Relaxed point defects in Zn3Mg2S4Te (R3m)

Each is one defect in a periodic cell, named by the atoms that it adds and removes. Nearby atoms may have rearranged, and its site needn't be the most stable one. Unless it was free, the lattice is the bulk crystal's, which may come from another functional.

One S vacancy (Mg14S27Te7Zn21, charge +2), relaxed in r2SCAN:
69
Lattice="-7.9969 -6.9256 0 1.9992 -10.3883 0 0 -2.3085 16.3202" pbc="T T T"
Zn -5.975 -10.383 0.002
Zn -2.006 -10.368 0.004
Zn -4.006 -6.95 0.003
Mg -5.997 -15.004 1.835
S -6.008 -17.342 2.306
S -3.97 -13.837 2.304
S -5.998 -10.357 2.316
S -2.023 -10.393 2.318
S -3.977 -6.932 2.319
S -0.019 -6.897 2.316
S -2 -3.458 2.309
Mg -0.029 -11.537 3.044
Mg -3.986 -4.634 3.048
Mg 0.015 -4.586 3.048
Mg -4.028 -11.534 3.056
Mg -5.981 -8.05 3.057
Mg -1.987 -8.101 3.063
S -0.065 -11.592 5.536
S -3.954 -11.525 5.543
S -6.008 -8.129 5.543
S -3.923 -4.651 5.539
S -0.004 -4.539 5.537
S -2.049 -8.055 5.551
Zn -2.013 -12.775 6.312
Zn -4.009 -9.241 6.259
Zn -1.919 -5.751 6.32
Zn -0.06 -2.259 6.32
Zn -5.986 -12.043 6.446
Zn -5.433 -6.107 6.446
Zn -0.58 -9.565 6.453
S -4.009 -16.158 8.603
S -5.992 -12.695 8.605
S -1.991 -12.697 8.613
S -3.997 -9.24 8.594
S 0.008 -9.239 8.605
S -2.007 -5.77 8.623
S -0.004 -2.314 8.621
Zn -5.994 -17.361 9.334
Zn -3.966 -13.838 9.308
Zn -3.991 -6.949 9.345
Zn -0.021 -6.913 9.295
Zn -1.995 -3.463 9.34
Zn -5.988 -10.361 9.354
Zn -2.011 -10.404 9.351
S -4.016 -13.856 11.628
S 0.011 -6.942 11.615
S -5.995 -17.311 11.653
S -5.996 -10.375 11.66
S -1.995 -10.402 11.658
S -4.008 -6.93 11.651
S -1.995 -3.451 11.654
Mg -2.003 -14.996 12.395
Mg -4.002 -11.552 12.433
Mg -1.994 -8.081 12.401
Mg -0.001 -4.631 12.393
Mg -5.998 -15.01 12.455
Mg 0.012 -11.539 12.467
Mg -6.004 -8.073 12.474
Te -1.946 -14.954 15.173
Te -4.001 -11.545 15.214
Te -2.071 -8.048 15.182
Te 0.009 -4.685 15.168
Te -5.996 -15.017 15.274
Te 0.016 -11.521 15.283
Te -6.019 -8.073 15.288
Zn -3.886 -16.098 16.274
Zn -0.109 -9.159 16.29
Zn -1.993 -5.766 16.317
Zn -0.006 -2.441 16.277

One S vacancy (Mg14S27Te7Zn21, charge -2), relaxed in r2SCAN:
69
Lattice="-7.9969 -6.9256 0 1.9992 -10.3883 0 0 -2.3085 16.3202" pbc="T T T"
Zn -5.981 -17.297 0.002
Zn -5.982 -10.406 0
Zn 0.015 -6.914 0.001
S -5.986 -17.3 2.313
S -3.996 -13.843 2.287
S -6.001 -10.407 2.314
S -2.015 -10.389 2.275
S -3.993 -6.935 2.304
S 0.006 -6.916 2.316
S -2.01 -3.464 2.303
Mg -0.004 -11.533 3.091
Mg -5.992 -8.097 3.124
Mg -1.987 -8.087 3.131
Mg -4.006 -4.619 3.124
Mg -5.986 -14.988 3.152
Mg -4 -11.551 3.159
Mg -0.012 -4.614 3.197
S 0.026 -11.507 5.519
S -5.974 -8.155 5.549
S -5.959 -15.072 5.569
S -3.934 -11.554 5.58
S -1.989 -8.058 5.562
S -4.04 -4.614 5.554
S -0.039 -4.613 5.598
Zn -0.035 -2.372 6.248
Zn -4.01 -16.26 6.264
Zn -1.942 -12.659 6.263
Zn -3.94 -9.276 6.326
Zn 0.035 -9.215 6.315
Zn -1.996 -5.715 6.259
Zn -5.313 -13.115 7.064
S -3.962 -16.289 8.59
S -1.921 -12.612 8.585
S -3.99 -9.336 8.626
S 0.053 -9.103 8.615
S -2.128 -5.742 8.596
S -0.084 -2.239 8.581
Zn -4.056 -13.844 8.978
Zn -6.045 -17.267 9.214
Zn -1.908 -10.287 9.204
Zn -4.015 -7.082 9.237
Zn -2.039 -3.428 9.222
Zn -6.622 -10.93 9.331
Zn 0.14 -6.101 9.319
S -4.043 -13.825 11.438
S -6.009 -17.298 11.62
S -6.04 -10.382 11.633
S -1.992 -10.378 11.622
S -4.01 -6.927 11.632
S -0.023 -6.885 11.634
S -2.008 -3.453 11.627
Mg -6.008 -14.967 12.305
Mg -2.057 -14.975 12.282
Mg -4.018 -11.542 12.283
Mg -0.003 -11.529 12.384
Mg -6.015 -8.077 12.359
Mg -2 -8.07 12.364
Mg -0.016 -4.607 12.451
Te -2.013 -14.998 15.138
Te -4.007 -11.557 15.147
Te -5.994 -15 15.158
Te 0.008 -11.533 15.208
Te -5.988 -8.077 15.194
Te -2 -8.086 15.201
Te -0.014 -4.615 15.255
Zn -3.996 -16.151 16.288
Zn -2.004 -12.703 16.272
Zn -3.988 -9.259 16.306
Zn -2.03 -5.778 16.31

One S vacancy (Mg14S27Te7Zn21, charge +1, atomic moments summing to 0.5 μB), loosely relaxed in r2SCAN:
69
Lattice="-7.9969 -6.9256 0 1.9992 -10.3883 0 0 -2.3085 16.3202" pbc="T T T"
Zn -5.971 -10.386 0.002
Zn -2.003 -10.372 0.005
Zn -4.005 -6.946 0.003
Mg -6 -15.007 1.883
S -6.006 -17.352 2.306
S -3.965 -13.834 2.292
S -5.992 -10.368 2.31
S -2.013 -10.396 2.312
S -3.98 -6.931 2.313
S -0.029 -6.894 2.306
S -1.997 -3.463 2.293
Mg -0.027 -11.55 3.076
Mg -4.016 -11.534 3.08
Mg -5.978 -8.063 3.083
Mg -1.992 -8.103 3.082
Mg -3.981 -4.63 3.071
Mg 0.013 -4.584 3.073
S -0.026 -11.603 5.538
S -3.951 -11.51 5.539
S -6.001 -8.147 5.542
S -2.041 -8.065 5.544
S -3.936 -4.613 5.531
S -0.039 -4.581 5.532
Zn -2.01 -12.746 6.274
Zn -4.001 -9.231 6.269
Zn -1.96 -5.768 6.305
Zn -0.032 -2.292 6.284
Zn -5.996 -11.969 6.464
Zn -0.577 -9.578 6.456
Zn -5.354 -6.149 6.473
S -4.015 -16.156 8.614
S -5.99 -12.694 8.615
S -2 -12.704 8.6
S -4.001 -9.245 8.611
S 0.001 -9.234 8.62
S -1.996 -5.762 8.63
S -0.021 -2.304 8.612
Zn -5.999 -17.344 9.322
Zn -3.976 -13.844 9.302
Zn -6.005 -10.358 9.332
Zn -2.015 -10.41 9.34
Zn -3.988 -6.944 9.323
Zn -0.007 -6.913 9.287
Zn -2 -3.456 9.326
S -4.015 -13.849 11.648
S 0.004 -6.934 11.631
S -6 -17.316 11.669
S -6.001 -10.372 11.664
S -1.998 -10.404 11.67
S -4.011 -6.926 11.655
S -1.999 -3.449 11.663
Mg -6.002 -15.009 12.436
Mg -2.005 -14.997 12.386
Mg -4.008 -11.546 12.426
Mg -2.001 -8.081 12.383
Mg -0.003 -4.624 12.388
Mg 0.007 -11.54 12.463
Mg -6.005 -8.072 12.46
Te -1.956 -14.955 15.168
Te -3.996 -11.545 15.213
Te -2.064 -8.057 15.173
Te 0.01 -4.673 15.172
Te -5.995 -15.018 15.262
Te 0.016 -11.519 15.279
Te -6.021 -8.074 15.276
Zn -3.895 -16.103 16.272
Zn -0.102 -9.161 16.291
Zn -1.996 -5.767 16.311
Zn -0.006 -2.428 16.287

One S vacancy (Mg14S27Te7Zn21, charge -1, atomic moments summing to 0.5 μB), loosely relaxed in r2SCAN:
69
Lattice="-7.9969 -6.9256 0 1.9992 -10.3883 0 0 -2.3085 16.3202" pbc="T T T"
Zn -5.981 -17.272 0.014
Zn -5.991 -10.389 0.002
Zn -2.043 -10.391 0.003
Zn 0.007 -6.912 0.004
Zn -2.026 -3.454 -0.001
S -5.998 -17.245 2.336
S -4.018 -13.832 2.301
S -6.01 -10.38 2.319
S -2.053 -10.382 2.325
S -4.009 -6.905 2.263
S -0.006 -6.899 2.321
S -2.011 -3.432 2.312
Mg -0.011 -11.499 3.092
Mg -6.002 -8.062 3.103
Mg -2.014 -8.059 3.104
Mg -4.012 -4.597 3.098
Mg -6.004 -14.935 3.215
Mg -4.042 -11.548 3.201
Mg -0.017 -4.593 3.179
S 0.014 -11.463 5.537
S -5.991 -8.085 5.543
S -1.991 -8.032 5.547
S -4.032 -4.58 5.542
S -0.023 -4.592 5.59
S -5.959 -14.919 5.679
S -4.003 -11.551 5.654
Zn -1.969 -12.633 6.242
Zn -1.995 -5.689 6.212
Zn -0.034 -2.336 6.216
Zn -4.009 -16.187 6.256
Zn -3.953 -9.24 6.281
Zn 0.046 -9.161 6.263
Zn -5.596 -12.862 7.211
S -3.949 -16.234 8.594
S -1.9 -12.621 8.581
S -3.978 -9.288 8.59
S 0.071 -9.101 8.606
S -2.06 -5.745 8.574
S -0.031 -2.306 8.565
Zn -3.93 -13.852 9.057
Zn -6.455 -11.05 9.12
Zn -1.966 -10.291 9.237
Zn 0.004 -6.711 9.211
Zn -5.979 -17.304 9.265
Zn -3.981 -7.047 9.258
Zn -1.99 -3.434 9.27
S -4.002 -13.864 11.47
S -6.034 -10.507 11.467
S -5.989 -17.346 11.628
S -1.974 -10.39 11.619
S -3.988 -6.968 11.63
S 0.034 -6.91 11.582
S -1.998 -3.483 11.648
Mg -5.964 -15.014 12.345
Mg -2.029 -15.024 12.346
Mg -4.002 -11.571 12.295
Mg -5.989 -8.191 12.284
Mg 0.003 -11.561 12.423
Mg -1.961 -8.083 12.382
Mg 0.004 -4.632 12.449
Te -4.018 -11.549 15.14
Te -6.01 -8.074 15.136
Te -5.998 -14.991 15.174
Te -2.024 -14.991 15.176
Te -0.025 -11.544 15.242
Te -1.997 -8.064 15.2
Te -0.015 -4.596 15.252
Zn -4.009 -16.165 16.296
Zn -4.014 -9.236 16.258

One Te vacancy (Mg14S28Te6Zn21, charge +2), loosely relaxed in r2SCAN:
69
Lattice="-7.9969 -6.9256 0 1.9992 -10.3883 0 0 -2.3085 16.3202" pbc="T T T"
Zn -1.913 -10.294 0.016
Zn -7.965 -7.034 0.009
Zn -2.091 -3.463 0.021
Zn -3.679 -14.014 0.166
Zn -5.994 -10.06 0.187
Zn -0.305 -7.101 0.195
S -5.985 -17.35 2.303
S -1.975 -10.349 2.309
S -4.005 -6.928 2.266
S -2.039 -3.46 2.314
S -4.016 -13.842 2.368
S -5.992 -10.403 2.389
S 0.009 -6.911 2.39
Mg -5.998 -15.06 3.142
Mg -3.944 -11.518 3.147
Mg -0.001 -11.54 3.133
Mg -0.045 -4.583 3.15
Mg -5.979 -8.061 3.169
Mg -2.029 -8.065 3.172
Mg -4.001 -4.645 3.161
S -6.002 -15.005 5.575
S -3.995 -11.542 5.578
S 0.003 -11.539 5.571
S -5.997 -8.074 5.594
S -2.006 -8.072 5.596
S -4.006 -4.619 5.586
S -0.003 -4.614 5.577
Zn -4.002 -16.157 6.271
Zn -5.996 -12.697 6.259
Zn -1.988 -12.692 6.261
Zn -4.001 -9.239 6.269
Zn 0.004 -9.236 6.263
Zn -2.001 -5.766 6.266
Zn -0.003 -2.31 6.263
S -4.011 -16.158 8.611
S -5.989 -12.706 8.603
S -1.971 -12.68 8.594
S -4.001 -9.232 8.604
S 0.002 -9.23 8.605
S -2.019 -5.766 8.598
S 0.001 -2.333 8.596
Zn -6.002 -17.364 9.219
Zn -3.951 -13.832 9.213
Zn -0.028 -6.906 9.216
Zn -5.986 -10.395 9.261
Zn -2.003 -10.383 9.267
Zn -4.003 -6.93 9.271
Zn -1.992 -3.47 9.274
S -6.002 -17.357 11.602
S -3.961 -13.834 11.599
S -6.002 -10.375 11.623
S -2.011 -10.399 11.628
S -3.983 -6.929 11.632
S -0.031 -6.904 11.602
S -1.997 -3.463 11.64
Mg -5.994 -15.008 11.798
Mg -1.986 -15.021 12.36
Mg -4.02 -11.532 12.351
Mg -0.023 -11.544 12.359
Mg -5.976 -8.07 12.353
Mg -1.997 -8.105 12.356
Mg 0.013 -4.599 12.358
Te -2.066 -14.909 15.186
Te -4.007 -11.624 15.181
Te 0.117 -11.482 15.183
Te -1.961 -8.075 15.192
Te -6.063 -8.032 15.175
Te -0.012 -4.76 15.188
Zn -4.028 -9.253 16.261

One Te vacancy (Mg14S28Te6Zn21, charge -2), loosely relaxed in r2SCAN:
69
Lattice="-7.9969 -6.9256 0 1.9992 -10.3883 0 0 -2.3085 16.3202" pbc="T T T"
Zn -6.2 -11.14 0.04
Zn 0.577 -6.403 0.042
S -5.995 -17.311 2.29
S -4.013 -13.832 2.347
S -2.013 -10.349 2.275
S -4.014 -6.92 2.306
S -2.032 -3.465 2.289
S -6.018 -10.401 2.383
S 0.012 -6.919 2.386
Mg -0.016 -11.53 3.016
Mg -5.949 -14.976 3.085
Mg -4.001 -11.578 3.069
Mg -6.007 -8.09 3.066
Mg -1.998 -8.059 3.07
Mg -4.067 -4.583 3.061
Mg -0.023 -4.617 3.102
S 0.02 -11.547 5.518
S -5.986 -15.03 5.578
S -3.966 -11.548 5.571
S -5.981 -8.089 5.561
S -1.997 -8.087 5.564
S -3.972 -4.637 5.56
S 0.012 -4.638 5.579
Zn -1.963 -12.713 6.242
Zn 0.014 -2.33 6.233
Zn -3.969 -16.171 6.254
Zn -5.964 -12.716 6.252
Zn -3.98 -9.255 6.264
Zn 0.013 -9.246 6.254
Zn -1.985 -5.787 6.268
S -3.956 -16.182 8.593
S -5.963 -12.709 8.602
S -1.937 -12.705 8.587
S -3.97 -9.257 8.621
S 0.026 -9.26 8.602
S -1.965 -5.804 8.624
S 0.026 -2.349 8.578
Zn -5.958 -17.361 9.274
Zn -3.943 -13.863 9.276
Zn -5.968 -10.41 9.335
Zn -1.961 -10.417 9.338
Zn 0.054 -6.959 9.339
Zn -3.963 -6.949 9.343
Zn -1.957 -3.492 9.338
S -5.967 -17.381 11.575
S -3.931 -13.846 11.575
S -5.972 -10.411 11.673
S -1.977 -10.427 11.685
S 0.082 -6.987 11.678
S -3.95 -6.944 11.683
S -1.948 -3.483 11.68
Mg -5.856 -15.092 12.528
Mg -1.979 -14.999 12.51
Mg -3.987 -11.594 12.522
Mg 0.059 -11.549 12.52
Mg -5.98 -8.09 12.517
Mg -1.944 -8.106 12.517
Mg 0.042 -4.673 12.511
Zn -5.103 -15.476 14.965
Te -2.234 -14.894 15.251
Te -4.28 -11.7 15.305
Te 0.124 -11.273 15.314
Te -1.913 -8.174 15.303
Te -6.026 -7.81 15.261
Te -0.02 -4.743 15.285
Zn -1.979 -12.511 16.21
Zn -7.916 -9.261 16.234
Zn -2.222 -5.775 16.233
Zn -4.108 -9.249 16.262

One Te vacancy (Mg14S28Te6Zn21, charge +1, atomic moments summing to 0.4 μB), loosely relaxed in r2SCAN:
69
Lattice="-7.9969 -6.9256 0 1.9992 -10.3883 0 0 -2.3085 16.3202" pbc="T T T"
Zn -4.203 -13.673 0.015
Zn -6.035 -10.789 0.012
Zn 0.311 -6.745 0.021
S -5.984 -17.333 2.306
S -4.047 -13.811 2.316
S -6.01 -10.441 2.315
S -1.992 -10.35 2.309
S -4.007 -6.923 2.306
S 0.045 -6.893 2.319
S -2.033 -3.467 2.296
Mg -5.997 -15.026 3.137
Mg -3.984 -11.515 3.142
Mg -0.005 -11.542 3.088
Mg -5.992 -8.111 3.09
Mg -1.982 -8.046 3.095
Mg -4.032 -4.609 3.088
Mg -0.028 -4.602 3.143
S 0.001 -11.541 5.547
S -4.012 -4.62 5.548
S -6.003 -15.009 5.582
S -3.992 -11.541 5.586
S -5.994 -8.086 5.551
S -1.997 -8.068 5.555
S -0.006 -4.612 5.583
Zn -3.997 -16.169 6.257
Zn -5.995 -12.698 6.261
Zn -1.984 -12.702 6.251
Zn -3.993 -9.231 6.259
Zn -0.003 -9.24 6.258
Zn -2.007 -5.769 6.254
Zn 0 -2.304 6.252
S -4.004 -16.163 8.606
S -5.989 -12.706 8.609
S -1.977 -12.693 8.593
S -4.001 -9.234 8.604
S 0.002 -9.235 8.606
S -2.015 -5.768 8.597
S -0.002 -2.323 8.594
Zn -3.959 -13.841 9.245
Zn -0.022 -6.914 9.241
Zn -5.997 -17.356 9.25
Zn -5.992 -10.392 9.277
Zn -2.002 -10.391 9.277
Zn -3.997 -6.933 9.283
Zn -1.99 -3.468 9.294
S -6 -17.355 11.627
S -3.966 -13.835 11.625
S -5.999 -10.382 11.639
S -2.007 -10.404 11.64
S -3.987 -6.927 11.645
S -0.034 -6.911 11.621
S -1.994 -3.461 11.658
Mg -5.997 -15.008 11.922
Mg -1.985 -15.016 12.425
Mg -4.011 -11.531 12.435
Mg -0.017 -11.546 12.439
Mg -5.977 -8.079 12.419
Mg -2.006 -8.105 12.424
Mg 0.009 -4.605 12.426
Te -2.115 -14.882 15.233
Te -4.129 -11.643 15.249
Te -1.903 -8.153 15.245
Te -6.018 -7.944 15.232
Te 0.005 -4.787 15.232
Te 0.155 -11.431 15.25
Zn -1.933 -12.522 16.318
Zn -7.909 -9.357 16.314
Zn -4.028 -9.261 16.317
Zn -2.138 -5.801 16.298

One Te vacancy (Mg14S28Te6Zn21, charge -1, atomic moments summing to 0.4 μB), loosely relaxed in r2SCAN:
69
Lattice="-7.9969 -6.9256 0 1.9992 -10.3883 0 0 -2.3085 16.3202" pbc="T T T"
S -4.036 -13.818 2.233
S -5.998 -17.316 2.286
S -6.029 -10.43 2.303
S -2.018 -10.343 2.285
S -4.021 -6.912 2.312
S 0.034 -6.894 2.31
S -2.051 -3.461 2.29
Mg -0.021 -11.528 3.043
Mg -5.946 -14.971 3.072
Mg -4.012 -11.584 3.064
Mg -6.01 -8.117 3.055
Mg -1.979 -8.038 3.057
Mg -4.098 -4.566 3.056
Mg -0.034 -4.608 3.108
S 0.013 -11.548 5.535
S -5.982 -8.096 5.545
S -1.986 -8.077 5.546
S -5.989 -15.024 5.561
S -3.974 -11.548 5.558
S -3.987 -4.634 5.552
S 0.012 -4.625 5.577
Zn -3.979 -16.175 6.253
Zn -5.967 -12.716 6.252
Zn -1.975 -12.715 6.25
Zn -3.975 -9.249 6.255
Zn 0.014 -9.243 6.256
Zn -1.985 -5.783 6.264
Zn 0.012 -2.315 6.255
S -3.958 -16.183 8.601
S -5.966 -12.713 8.605
S -1.959 -12.713 8.6
S -3.971 -9.255 8.612
S 0.024 -9.258 8.61
S -1.958 -5.8 8.626
S 0.018 -2.324 8.603
Zn -5.96 -17.331 9.302
Zn -3.964 -13.873 9.289
Zn -5.974 -10.406 9.31
Zn -1.971 -10.418 9.326
Zn -3.956 -6.951 9.331
Zn 0.06 -6.963 9.347
Zn -1.965 -3.486 9.327
S -5.959 -17.347 11.634
S -3.957 -13.867 11.624
S -5.971 -10.413 11.656
S -1.975 -10.425 11.677
S 0.102 -6.996 11.711
S -3.945 -6.946 11.678
S -1.942 -3.483 11.676
Mg -1.963 -15.004 12.466
Mg -3.982 -11.58 12.486
Mg 0.05 -11.556 12.489
Mg -5.966 -8.105 12.473
Mg -1.942 -8.108 12.488
Mg 0.045 -4.67 12.486
Mg -5.859 -15.086 12.606
Te -2.231 -14.877 15.225
Te -6.056 -7.827 15.233
Te -4.262 -11.641 15.283
Te 0.108 -11.338 15.285
Te -1.896 -8.175 15.287
Te -0.031 -4.764 15.275
Zn -4.929 -15.566 15.412
Zn -6.145 -13.376 16.281
Zn -2.001 -12.502 16.254
Zn -7.936 -9.287 16.254
Zn -4.097 -9.208 16.3
Zn 0.555 -8.813 16.294
Zn -2.23 -5.788 16.258

One Mg vacancy (Mg13S28Te7Zn21, charge -2), loosely relaxed in r2SCAN:
69
Lattice="-7.9969 -6.9256 0 1.9992 -10.3883 0 0 -2.3085 16.3202" pbc="T T T"
S -5.999 -17.306 2.303
S -4.005 -13.842 2.305
S -6.001 -10.391 2.305
S -2.003 -10.388 2.303
S -4 -6.92 2.314
S 0.001 -6.922 2.306
S -1.999 -3.46 2.298
Mg -5.998 -14.997 3.089
Mg -4.003 -11.54 3.09
Mg 0 -11.54 3.079
Mg -6.001 -8.082 3.077
Mg -1.996 -8.078 3.08
Mg -4.003 -4.607 3.076
Mg 0 -4.617 3.085
S -6.002 -14.999 5.545
S -3.996 -11.539 5.547
S 0.004 -11.542 5.539
S -5.997 -8.082 5.538
S -2.005 -8.075 5.541
S -4.004 -4.615 5.536
S -0.001 -4.616 5.541
Zn -4.001 -16.159 6.27
Zn -5.996 -12.696 6.279
Zn -1.99 -12.698 6.27
Zn -3.999 -9.235 6.27
Zn 0.005 -9.233 6.271
Zn -2.002 -5.768 6.267
Zn 0.002 -2.312 6.272
S -3.992 -16.158 8.584
S -5.997 -12.694 8.593
S -1.985 -12.692 8.588
S -3.994 -9.231 8.598
S 0.003 -9.23 8.584
S -2.009 -5.764 8.585
S 0.005 -2.314 8.591
Zn -5.996 -10.405 9.318
Zn -1.971 -10.39 9.312
Zn -4.001 -6.911 9.32
Zn -1.988 -3.463 9.321
Zn -5.994 -17.309 9.404
Zn -3.997 -13.858 9.409
Zn 0.002 -6.922 9.405
S -5.989 -10.375 11.648
S -2.009 -10.388 11.643
S -3.99 -6.933 11.649
S -5.999 -17.277 11.658
S -4.026 -13.868 11.663
S 0.033 -6.939 11.659
S -1.993 -3.461 11.652
Mg -2.054 -14.973 12.374
Mg -3.999 -11.612 12.386
Mg 0.057 -11.504 12.379
Mg -6.056 -8.038 12.384
Mg -1.933 -8.047 12.38
Mg 0.011 -4.681 12.379
Te -5.996 -15.002 15.029
Te -2.007 -15.014 15.207
Te -4.022 -11.544 15.223
Te -0.007 -11.525 15.212
Te -5.988 -8.057 15.217
Te -1.988 -8.094 15.217
Te 0.012 -4.614 15.21
Zn -4.089 -16.096 16.27
Zn -6.001 -12.814 16.269
Zn -1.998 -12.699 16.27
Zn -7.991 -9.229 16.27
Zn -3.995 -9.233 16.289
Zn 0.109 -9.179 16.272
Zn -1.99 -5.773 16.266

One Zn vacancy (Mg14S28Te7Zn20, charge -2), relaxed in r2SCAN:
69
Lattice="-7.9969 -6.9256 0 1.9992 -10.3883 0 0 -2.3085 16.3202" pbc="T T T"
Zn -5.995 -10.392 -0.001
S -5.998 -17.308 2.316
S -4.007 -13.846 2.317
S -5.996 -10.378 2.322
S -2.002 -10.398 2.32
S -4.002 -6.917 2.317
S 0 -6.935 2.301
S -1.99 -3.454 2.296
Mg -6 -15.006 3.138
Mg -4.003 -11.542 3.132
Mg 0.007 -11.541 3.131
Mg -6 -8.069 3.135
Mg -2.004 -8.081 3.104
Mg -3.991 -4.602 3.1
Mg 0.002 -4.625 3.1
S -2.027 -8.066 5.53
S -3.975 -4.594 5.526
S 0.005 -4.643 5.525
S -6.002 -15.015 5.564
S -4.005 -11.545 5.565
S 0.011 -11.536 5.56
S -6.004 -8.071 5.562
Zn -3.974 -16.145 6.342
Zn -6.007 -12.721 6.277
Zn -1.975 -12.688 6.272
Zn -4.012 -9.22 6.274
Zn -0.019 -9.228 6.346
Zn -1.996 -5.77 6.268
Zn 0.004 -2.328 6.341
S -3.899 -16.1 8.601
S -5.969 -12.741 8.599
S -1.971 -12.64 8.592
S -4.06 -9.231 8.595
S -0.087 -9.185 8.606
S -1.993 -5.766 8.59
S -0.004 -2.399 8.602
Zn -3.914 -13.89 9.244
Zn -6.076 -10.427 9.243
Zn -2.005 -10.296 9.244
Zn -0.021 -6.97 9.238
Zn -4.013 -6.876 9.243
Zn -1.946 -3.455 9.239
S -3.992 -13.842 11.637
S -5.988 -10.398 11.635
S -2.01 -10.392 11.635
S -3.977 -6.94 11.633
S 0.007 -6.904 11.629
S -2.017 -3.472 11.631
S -5.996 -17.314 11.66
Mg -5.994 -15.065 12.327
Mg 0.054 -11.514 12.326
Mg -6.047 -8.05 12.325
Mg -2.008 -15.019 12.376
Mg -3.996 -11.544 12.395
Mg -1.976 -8.085 12.372
Mg -0.002 -4.6 12.374
Te -5.997 -14.994 15.202
Te -2.01 -15.009 15.207
Te -0.014 -11.561 15.193
Te -4 -11.539 15.224
Te -5.994 -8.082 15.196
Te -1.997 -8.082 15.208
Te 0.007 -4.599 15.205
Zn -5.994 -19.603 16.313
Zn -4.01 -16.169 16.311
Zn -1.993 -12.707 16.317
Zn 0.014 -9.258 16.295
Zn -4.003 -9.224 16.318
Zn -1.988 -5.765 16.292

One interstitial S atom (Mg14S29Te7Zn21, charge -2), loosely relaxed in r2SCAN:
71
Lattice="-7.9969 -6.9256 0 1.9992 -10.3883 0 0 -2.3085 16.3202" pbc="T T T"
Zn -6.001 -10.372 0.026
Zn -1.994 -10.392 0.005
Zn 0.019 -6.931 0.009
Zn -2.008 -3.476 0.018
S -3.999 -13.653 2.126
S 1.831 -10.465 2.131
S -3.837 -7.012 2.122
S -2.001 -10.383 2.306
S -6.036 -10.286 2.32
S 0.088 -6.925 2.304
S -2.059 -3.535 2.311
Mg -0.038 -11.604 3.081
Mg -4.038 -11.472 3.091
Mg -1.925 -8.072 3.085
Mg 0.001 -4.608 3.088
Mg -5.885 -15.057 3.178
Mg -6.003 -7.917 3.168
Mg -4.116 -4.684 3.169
S -4.002 -16.135 4.105
S 0.014 -4.607 5.545
S -3.93 -11.657 5.564
S 0.061 -11.434 5.556
S -2.142 -8.087 5.559
S -6.35 -14.805 5.691
S -6.005 -8.447 5.699
S -3.648 -4.443 5.695
Zn -3.952 -16.214 6.271
Zn -6.035 -12.628 6.27
Zn -1.825 -12.642 6.27
Zn -4.031 -9.415 6.273
Zn -0.147 -9.131 6.268
Zn -1.899 -5.782 6.266
Zn -0.043 -2.369 6.275
S -3.996 -16.169 8.558
S -5.985 -12.652 8.638
S -1.986 -12.669 8.637
S -3.979 -9.265 8.64
S -0.036 -9.248 8.64
S -1.968 -5.814 8.635
S -0.047 -2.325 8.641
Zn -3.989 -13.835 9.226
Zn -6.024 -17.326 9.25
Zn -6.005 -10.361 9.293
Zn -2.001 -10.397 9.339
Zn -3.977 -6.956 9.259
Zn 0.038 -6.939 9.273
Zn -2.018 -3.497 9.279
S -5.99 -17.316 11.611
S -3.998 -13.875 11.589
S -6.003 -10.383 11.647
S -4.002 -6.925 11.616
S 0.013 -6.928 11.619
S -1.992 -3.468 11.633
S -2.013 -10.392 11.676
Mg -5.997 -15.01 12.4
Mg -1.991 -15.004 12.395
Mg -4.014 -11.576 12.4
Mg 0.004 -11.541 12.4
Mg -5.994 -8.077 12.436
Mg -1.992 -8.066 12.399
Mg 0.003 -4.63 12.417
Te -1.952 -14.979 15.143
Te -0.034 -11.521 15.149
Te -6.016 -14.978 15.157
Te -4.007 -11.6 15.154
Te -6.002 -8.069 15.185
Te -1.972 -8.061 15.157
Te -0.015 -4.646 15.169
Zn -3.985 -16.094 16.206
Zn 1.951 -12.716 16.208
Zn -3.951 -9.271 16.199

One interstitial Te atom (Mg14S28Te8Zn21, charge -2), loosely relaxed in r2SCAN:
71
Lattice="-7.9969 -6.9256 0 1.9992 -10.3883 0 0 -2.3085 16.3202" pbc="T T T"
Zn -1.98 -10.523 0.042
Zn -4.02 -7.041 0.007
Zn -0.037 -7.03 -0.001
Zn -5.949 -10.521 0.106
Zn -0.007 -0.148 0.099
S -4.195 -14.076 2.076
S -1.819 -3.67 2.05
S -1.992 -10.44 2.312
S -4.044 -7.014 2.334
S -0.038 -7.043 2.307
S -5.826 -10.567 2.395
S 1.88 -10.639 2.395
Mg -4.002 -4.613 2.742
Mg -6.075 -15.217 3.072
Mg -6.04 -8.235 3.129
Mg -2.027 -8.171 3.136
Mg 0.099 -4.726 3.055
Mg -3.744 -11.903 3.293
Mg -0.234 -11.903 3.299
S -1.981 -13.317 4.355
S -6.075 -14.857 5.533
S 0.058 -4.585 5.527
S -6.123 -8.095 5.578
S -1.925 -8.143 5.587
S -4.103 -11.262 5.698
S 0.171 -11.336 5.74
Zn -5.944 -12.55 6.307
Zn -4.066 -9.029 6.331
Zn -0.026 -2.316 6.329
Zn -4.452 -16.287 6.41
Zn -1.986 -12.329 6.387
Zn 0.065 -9.134 6.376
Zn -1.603 -5.954 6.405
Te -4.017 -5.193 6.618
S -5.885 -12.617 8.645
S -1.973 -12.6 8.697
S -0.089 -9.173 8.726
S -4.03 -9.098 8.655
S 0.003 -2.295 8.671
S -4.452 -16.143 8.791
S -1.583 -5.761 8.772
Zn -4.04 -6.655 8.891
Zn -3.976 -13.857 9.281
Zn -5.955 -10.313 9.304
Zn -2.086 -10.31 9.339
Zn -1.928 -3.49 9.304
Zn 1.747 -10.44 9.47
Zn 0.251 -6.905 9.462
S -4.015 -6.862 11.457
S -5.977 -10.38 11.649
S -3.99 -13.847 11.666
S -2.039 -10.377 11.693
S -2.003 -3.457 11.68
S -6.066 -17.379 11.805
S 0.06 -6.932 11.784
Mg -2.055 -8.027 12.312
Mg -1.998 -15.029 12.399
Mg -5.943 -8.055 12.356
Mg 0.02 -4.587 12.425
Mg -5.954 -15.044 12.45
Mg -4.016 -11.557 12.467
Mg -0.078 -11.569 12.522
Te -2.042 -8.235 15.115
Te -6.052 -15.074 15.197
Te -2.002 -15.107 15.174
Te -3.979 -11.679 15.25
Te -6.026 -8.247 15.156
Te 0.089 -4.699 15.188
Te 0.015 -11.672 15.281
Zn -4.059 -16.305 16.138
Zn -1.917 -5.907 16.116
